Relaxed structures: R-3m RbHoO2(0001) on Pm-3m BaSnO3(110)

10 cells of RbHoO2(0001) on 4 of BaSnO3(110), with [1-100] along [1-10]; the film is strained by −2.3% and −4.3% in the plane and +1.7% along its normal. The learned potential PET-MAD placed the film on the substrate, for up to three pairs of terminations. DFT then relaxed up to 6 Å on each side of the interface, with the rest of the substrate held and the rest of the film rigid, and the same atoms of each slab alone.

The interface (28 Ba, 30 Ho, 144 O, 30 Rb and 28 Sn atoms), relaxed in r2SCAN+rVV10:
260
Lattice="0 5.8312 0 -16.4931 0 0 0 0 56" pbc="T T F"
O -14.431 4.471 7.119
O -10.307 4.471 7.119
O -6.184 4.471 7.119
O -2.061 4.471 7.119
Ba -12.369 5.684 8.127
Ba -8.245 5.684 8.127
Ba -4.122 5.684 8.127
Ba 0.001 5.684 8.127
O -12.369 2.621 8.271
O -8.245 2.621 8.271
O -4.122 2.621 8.271
O 0.001 2.621 8.271
Sn -14.43 2.974 8.368
Sn -10.307 2.974 8.368
Sn -6.183 2.974 8.368
Sn -2.06 2.974 8.368
O -14.431 1.304 9.567
O -10.308 1.304 9.567
O -6.185 1.304 9.567
O -2.061 1.304 9.567
O -14.435 4.23 9.939
O -10.312 4.23 9.939
O -6.188 4.23 9.939
O -2.065 4.23 9.939
O -12.37 0.017 11.198
O -8.247 0.017 11.198
O -4.124 0.017 11.198
O -0.001 0.017 11.198
Ba -12.372 2.889 11.249
Ba -8.249 2.889 11.249
Ba -4.126 2.889 11.249
Ba -0.003 2.889 11.249
Sn -14.432 5.826 11.202
Sn -10.309 5.826 11.202
Sn -6.185 5.826 11.202
Sn -2.062 5.826 11.202
O -14.431 1.458 12.671
O -10.308 1.458 12.671
O -6.185 1.458 12.671
O -2.062 1.458 12.671
O -14.431 4.373 12.671
O -10.308 4.373 12.671
O -6.185 4.373 12.671
O -2.062 4.373 12.671
Ba -12.37 0 14.129
Ba -8.246 0 14.129
Ba -4.123 0 14.129
Ba 0 0 14.129
Sn -14.431 2.916 14.129
O -12.37 2.916 14.129
Sn -10.308 2.916 14.129
O -8.246 2.916 14.129
Sn -6.185 2.916 14.129
O -4.123 2.916 14.129
Sn -2.062 2.916 14.129
O 0 2.916 14.129
O -14.431 1.458 15.587
O -10.308 1.458 15.587
O -6.185 1.458 15.587
O -2.062 1.458 15.587
O -14.431 4.373 15.587
O -10.308 4.373 15.587
O -6.185 4.373 15.587
O -2.062 4.373 15.587
Sn -14.431 0 17.045
O -12.37 0 17.045
Sn -10.308 0 17.045
O -8.246 0 17.045
Sn -6.185 0 17.045
O -4.123 0 17.045
Sn -2.062 0 17.045
O 0 0 17.045
Ba -12.37 2.916 17.045
Ba -8.246 2.916 17.045
Ba -4.123 2.916 17.045
Ba 0 2.916 17.045
O -14.431 1.458 18.503
O -10.308 1.458 18.503
O -6.185 1.458 18.503
O -2.062 1.458 18.503
O -14.431 4.373 18.503
O -10.308 4.373 18.503
O -6.185 4.373 18.503
O -2.062 4.373 18.503
Ba -12.37 0 19.96
Ba -8.246 0 19.96
Ba -4.123 0 19.96
Ba 0 0 19.96
Sn -14.431 2.916 19.96
O -12.37 2.916 19.96
Sn -10.308 2.916 19.96
O -8.246 2.916 19.96
Sn -6.185 2.916 19.96
O -4.123 2.916 19.96
Sn -2.062 2.916 19.96
O 0 2.916 19.96
O -14.431 1.458 21.418
O -10.308 1.458 21.418
O -6.185 1.458 21.418
O -2.062 1.458 21.418
O -14.431 4.373 21.418
O -10.308 4.373 21.418
O -6.185 4.373 21.418
O -2.062 4.373 21.418
Ba -12.37 2.882 22.844
Ba -8.248 2.883 22.843
Ba -4.123 2.884 22.841
Ba 0.001 2.883 22.844
O -12.37 0 22.916
O -8.248 0.003 22.919
O -4.123 0.005 22.92
O 0.001 0.001 22.917
Sn -14.431 5.823 22.883
Sn -10.308 5.823 22.883
Sn -6.185 5.822 22.885
Sn -2.061 5.822 22.884
O -6.185 4.237 24.189
O -2.059 4.245 24.2
O -14.431 4.264 24.224
O -10.31 4.256 24.214
O -14.432 1.349 24.48
O -10.309 1.345 24.485
O -6.187 1.338 24.495
O -2.058 1.341 24.491
Sn -14.428 2.972 25.773
Sn -10.316 2.975 25.77
Sn -6.188 2.982 25.763
Sn -2.054 2.979 25.766
O -16.486 2.618 25.926
O -12.373 2.608 25.916
O -8.253 2.629 25.935
O -4.12 2.635 25.94
Ba -16.482 5.719 25.868
Ba -12.374 5.716 25.863
Ba -8.258 5.722 25.873
Ba -4.118 5.725 25.875
O -6.199 4.516 26.997
O -2.025 4.496 27.019
O -14.413 4.445 27.076
O -10.35 4.466 27.052
Rb -9.246 3.534 29.544
Rb -15.911 3.573 29.494
Rb -12.567 3.6 29.458
Rb -5.974 3.498 29.607
Rb -2.712 3.502 29.583
O -14.233 2.478 31.44
O -10.923 2.475 31.455
O -7.626 2.463 31.503
O -4.337 2.459 31.516
O -1.045 2.468 31.479
O -15.887 5.273 31.545
O -12.578 5.275 31.535
O -9.273 5.27 31.561
O -5.981 5.266 31.584
O -2.692 5.267 31.574
Ho -15.876 1.418 32.546
Ho -12.582 1.421 32.532
Ho -9.286 1.414 32.567
Ho -5.985 1.407 32.596
Ho -2.682 1.409 32.585
Ho -14.229 4.348 32.686
Ho -10.935 4.347 32.697
Ho -7.636 4.342 32.731
Ho -4.333 4.34 32.739
Ho -1.031 4.344 32.713
O -14.226 0.482 33.797
O -10.942 0.481 33.807
O -7.643 0.475 33.836
O -4.33 0.473 33.844
O -1.023 0.477 33.821
O -15.87 3.331 33.86
O -12.585 3.331 33.852
O -9.294 3.331 33.873
O -5.987 3.329 33.892
O -2.676 3.329 33.884
Rb -14.23 2.372 35.934
Rb -10.932 2.372 35.934
Rb -7.633 2.372 35.934
Rb -4.334 2.372 35.934
Rb -1.036 2.372 35.934
Rb -15.879 5.288 35.934
Rb -12.581 5.288 35.934
Rb -9.282 5.288 35.934
Rb -5.984 5.288 35.934
Rb -2.685 5.288 35.934
O -15.879 1.407 38.046
O -12.581 1.407 38.046
O -9.282 1.407 38.046
O -5.984 1.407 38.046
O -2.685 1.407 38.046
O -14.23 4.322 38.046
O -10.931 4.322 38.046
O -7.633 4.322 38.046
O -4.334 4.322 38.046
O -1.036 4.322 38.046
Ho -14.23 0.428 39.225
Ho -10.932 0.428 39.225
Ho -7.633 0.428 39.225
Ho -4.334 0.428 39.225
Ho -1.036 0.428 39.225
Ho -15.879 3.344 39.225
Ho -12.581 3.344 39.225
Ho -9.282 3.344 39.225
Ho -5.984 3.344 39.225
Ho -2.685 3.344 39.225
O -14.23 2.365 40.405
O -10.932 2.365 40.405
O -7.633 2.365 40.405
O -4.334 2.365 40.405
O -1.036 2.365 40.405
O -15.88 5.281 40.405
O -12.581 5.281 40.405
O -9.282 5.281 40.405
O -5.984 5.281 40.405
O -2.685 5.281 40.405
Rb -15.879 1.401 42.517
Rb -12.581 1.401 42.517
Rb -9.282 1.401 42.517
Rb -5.984 1.401 42.517
Rb -2.685 1.401 42.517
Rb -14.23 4.316 42.517
Rb -10.932 4.316 42.517
Rb -7.633 4.316 42.517
Rb -4.334 4.316 42.517
Rb -1.036 4.316 42.517
O -14.234 0.379 44.624
O -10.936 0.379 44.624
O -7.637 0.379 44.624
O -4.338 0.379 44.624
O -1.04 0.379 44.624
O -15.884 3.362 44.576
O -12.586 3.362 44.576
O -9.287 3.362 44.576
O -5.988 3.362 44.576
O -2.69 3.362 44.576
Ho -14.234 2.343 45.741
Ho -10.935 2.343 45.741
Ho -7.636 2.343 45.741
Ho -4.338 2.343 45.741
Ho -1.039 2.343 45.741
Ho -15.883 5.279 45.891
Ho -12.584 5.279 45.891
Ho -9.286 5.279 45.891
Ho -5.987 5.279 45.891
Ho -2.688 5.279 45.891
O -15.884 1.42 46.93
O -12.585 1.42 46.93
O -9.286 1.42 46.93
O -5.988 1.42 46.93
O -2.689 1.42 46.93
O -14.233 4.219 47.021
O -10.935 4.219 47.021
O -7.636 4.219 47.021
O -4.337 4.219 47.021
O -1.039 4.219 47.021
Rb -15.879 3.173 48.884
Rb -12.581 3.173 48.884
Rb -9.282 3.173 48.884
Rb -5.984 3.173 48.884
Rb -2.685 3.173 48.884

The strained slab of R-3m RbHoO2(0001) alone (30 Ho, 60 O and 30 Rb atoms), relaxed in r2SCAN+rVV10:
120
Lattice="0 5.8312 0 -16.4931 0 0 0 0 33.6" pbc="T T F"
Rb -15.877 3.506 7.227
Rb -12.578 3.506 7.227
Rb -9.28 3.506 7.227
Rb -5.981 3.506 7.227
Rb -2.682 3.506 7.227
O -14.228 2.461 9.008
O -10.93 2.461 9.008
O -7.631 2.461 9.008
O -4.333 2.461 9.008
O -1.034 2.461 9.008
O -15.878 5.248 9.112
O -12.579 5.248 9.112
O -9.281 5.248 9.112
O -5.982 5.248 9.112
O -2.683 5.248 9.112
Ho -15.878 1.392 10.143
Ho -12.579 1.392 10.143
Ho -9.281 1.392 10.143
Ho -5.982 1.392 10.143
Ho -2.683 1.392 10.143
Ho -14.229 4.332 10.306
Ho -10.93 4.332 10.306
Ho -7.631 4.332 10.306
Ho -4.333 4.332 10.306
Ho -1.034 4.332 10.306
O -14.229 0.467 11.375
O -10.93 0.467 11.375
O -7.631 0.467 11.375
O -4.333 0.467 11.375
O -1.034 0.467 11.375
O -15.878 3.305 11.428
O -12.579 3.305 11.428
O -9.281 3.305 11.428
O -5.982 3.305 11.428
O -2.683 3.305 11.428
Rb -14.228 2.357 13.51
Rb -10.929 2.357 13.51
Rb -7.63 2.357 13.51
Rb -4.332 2.357 13.51
Rb -1.033 2.357 13.51
Rb -15.877 5.272 13.51
Rb -12.578 5.272 13.51
Rb -9.28 5.272 13.51
Rb -5.981 5.272 13.51
Rb -2.683 5.272 13.51
O -15.877 1.391 15.622
O -12.578 1.391 15.622
O -9.28 1.391 15.622
O -5.981 1.391 15.622
O -2.683 1.391 15.622
O -14.228 4.307 15.622
O -10.929 4.307 15.622
O -7.63 4.307 15.622
O -4.332 4.307 15.622
O -1.033 4.307 15.622
Ho -14.228 0.413 16.801
Ho -10.929 0.413 16.801
Ho -7.63 0.413 16.801
Ho -4.332 0.413 16.801
Ho -1.033 0.413 16.801
Ho -15.877 3.329 16.801
Ho -12.578 3.329 16.801
Ho -9.28 3.329 16.801
Ho -5.981 3.329 16.801
Ho -2.683 3.329 16.801
O -14.228 2.35 17.981
O -10.929 2.35 17.981
O -7.631 2.35 17.981
O -4.332 2.35 17.981
O -1.033 2.35 17.981
O -15.877 5.266 17.981
O -12.579 5.266 17.981
O -9.28 5.266 17.981
O -5.981 5.266 17.981
O -2.683 5.266 17.981
Rb -15.877 1.385 20.093
Rb -12.578 1.385 20.093
Rb -9.28 1.385 20.093
Rb -5.981 1.385 20.093
Rb -2.683 1.385 20.093
Rb -14.228 4.301 20.093
Rb -10.929 4.301 20.093
Rb -7.63 4.301 20.093
Rb -4.332 4.301 20.093
Rb -1.033 4.301 20.093
O -14.232 0.363 22.2
O -10.933 0.363 22.2
O -7.635 0.363 22.2
O -4.336 0.363 22.2
O -1.037 0.363 22.2
O -15.882 3.347 22.152
O -12.583 3.347 22.152
O -9.284 3.347 22.152
O -5.986 3.347 22.152
O -2.687 3.347 22.152
Ho -14.231 2.328 23.317
Ho -10.933 2.328 23.317
Ho -7.634 2.328 23.317
Ho -4.335 2.328 23.317
Ho -1.037 2.328 23.317
Ho -15.88 5.264 23.467
Ho -12.582 5.264 23.467
Ho -9.283 5.264 23.467
Ho -5.985 5.264 23.467
Ho -2.686 5.264 23.467
O -15.881 1.405 24.506
O -12.582 1.405 24.506
O -9.284 1.405 24.506
O -5.985 1.405 24.506
O -2.687 1.405 24.506
O -14.231 4.204 24.597
O -10.932 4.204 24.597
O -7.633 4.204 24.597
O -4.335 4.204 24.597
O -1.036 4.204 24.597
Rb -15.877 3.158 26.46
Rb -12.578 3.158 26.46
Rb -9.28 3.158 26.46
Rb -5.981 3.158 26.46
Rb -2.683 3.158 26.46
